Relaxed point defects in Ta3Sc6C8 (P-31m)

Each is one defect in a periodic cell, named by the atoms that it adds and removes. Nearby atoms may have rearranged, and its site needn't be the most stable one. Unless it was free, the lattice is the bulk crystal's, which may come from another functional.

One interstitial He atom (C8HeSc6Ta3), relaxed in r2SCAN with the lattice free:
18
Lattice="2.7982 4.8466 0 0 -9.6933 0 -2.7981 -4.8466 -8.09" pbc="T T T"
C -0.828 -8.092 -6.877
C -0.852 -4.847 -6.877
C -0.828 -1.601 -6.877
Sc -1.687 -6.603 -5.525
Sc 0.867 -4.847 -5.525
Sc -1.687 -3.09 -5.525
C 0.097 -6.462 -4.079
C 0.097 -3.231 -4.079
He 0.094 0 -4.074
Sc -0.673 -4.847 -2.634
Sc 1.881 -3.09 -2.633
Sc 1.881 3.09 -2.633
C 1.046 -4.847 -1.282
C 1.021 -1.601 -1.282
C 1.021 1.601 -1.282
Ta 0.097 -6.462 -0.034
Ta 0.097 -3.231 -0.034
Ta 0.097 0 -0.034
